Relaxed structures: Fm-3m MgO(100) on P-6m2 InSe(0001)

5 cells of MgO(100) on 3 of InSe(0001), with [001] along [11-20]; the film is strained by +0.0% and −3.8% in the plane and +1.4% along its normal. The learned potential PET-MAD placed the film on the substrate, for up to three pairs of terminations. DFT then relaxed up to 6 Å on each side of the interface, with the rest of the substrate held and the rest of the film rigid, and the same atoms of each slab alone.

The strained slab of Fm-3m MgO(100) alone (45 Mg and 45 O atoms), relaxed in r2SCAN+rVV10:
90
Lattice="4.026 0 0 -2.013 10.4598 0 0 0 30.24" pbc="T T F"
O 0.051 1.815 6.597
Mg 2.064 1.815 6.635
Mg 0.051 3.907 6.635
O 2.064 3.907 6.597
O 0.051 5.999 6.597
Mg 2.064 5.999 6.635
Mg 0.051 8.091 6.635
O 2.064 8.091 6.597
O 0.051 10.183 6.597
Mg 2.064 10.183 6.635
Mg 0.051 1.815 8.743
O 2.064 1.815 8.749
O 0.051 3.907 8.749
Mg 2.064 3.907 8.743
Mg 0.051 5.999 8.743
O 2.064 5.999 8.749
O 0.051 8.091 8.749
Mg 2.064 8.091 8.743
Mg 0.051 10.183 8.743
O 2.064 10.183 8.749
O 0.051 1.815 10.873
Mg 2.064 1.815 10.873
Mg 0.051 3.907 10.873
O 2.064 3.907 10.873
O 0.051 5.999 10.873
Mg 2.064 5.999 10.873
Mg 0.051 8.091 10.873
O 2.064 8.091 10.873
O 0.051 10.183 10.873
Mg 2.064 10.183 10.873
Mg 0.051 1.815 12.999
O 2.064 1.815 12.999
O 0.051 3.907 12.999
Mg 2.064 3.907 12.999
Mg 0.051 5.999 12.999
O 2.064 5.999 12.999
O 0.051 8.091 12.999
Mg 2.064 8.091 12.999
Mg 0.051 10.183 12.999
O 2.064 10.183 12.999
O 0.051 1.815 15.12
Mg 2.064 1.815 15.12
Mg 0.051 3.907 15.12
O 2.064 3.907 15.12
O 0.051 5.999 15.12
Mg 2.064 5.999 15.12
Mg 0.051 8.091 15.12
O 2.064 8.091 15.12
O 0.051 10.183 15.12
Mg 2.064 10.183 15.12
Mg 0.051 1.815 17.241
O 2.064 1.815 17.241
O 0.051 3.907 17.241
Mg 2.064 3.907 17.241
Mg 0.051 5.999 17.241
O 2.064 5.999 17.241
O 0.051 8.091 17.241
Mg 2.064 8.091 17.241
Mg 0.051 10.183 17.241
O 2.064 10.183 17.241
O 0.05 1.814 19.345
O 2.063 3.906 19.345
O 0.05 5.998 19.345
O 2.063 8.09 19.345
O 0.05 10.182 19.345
Mg 2.063 1.814 19.365
Mg 0.05 3.906 19.365
Mg 2.063 5.998 19.365
Mg 0.05 8.09 19.365
Mg 2.063 10.182 19.365
Mg 0.049 1.814 21.481
O 2.062 1.813 21.462
O 0.049 3.905 21.462
Mg 2.062 3.906 21.481
Mg 0.049 5.997 21.481
O 2.062 5.997 21.462
O 0.049 8.089 21.462
Mg 2.062 8.089 21.481
Mg 0.049 10.181 21.481
O 2.062 10.181 21.462
O 0.05 1.812 23.606
Mg 2.063 1.812 23.593
Mg 0.05 3.904 23.593
O 2.063 3.904 23.606
O 0.05 5.996 23.606
Mg 2.063 5.996 23.593
Mg 0.05 8.088 23.593
O 2.063 8.088 23.606
O 0.05 10.18 23.606
Mg 2.063 10.18 23.593
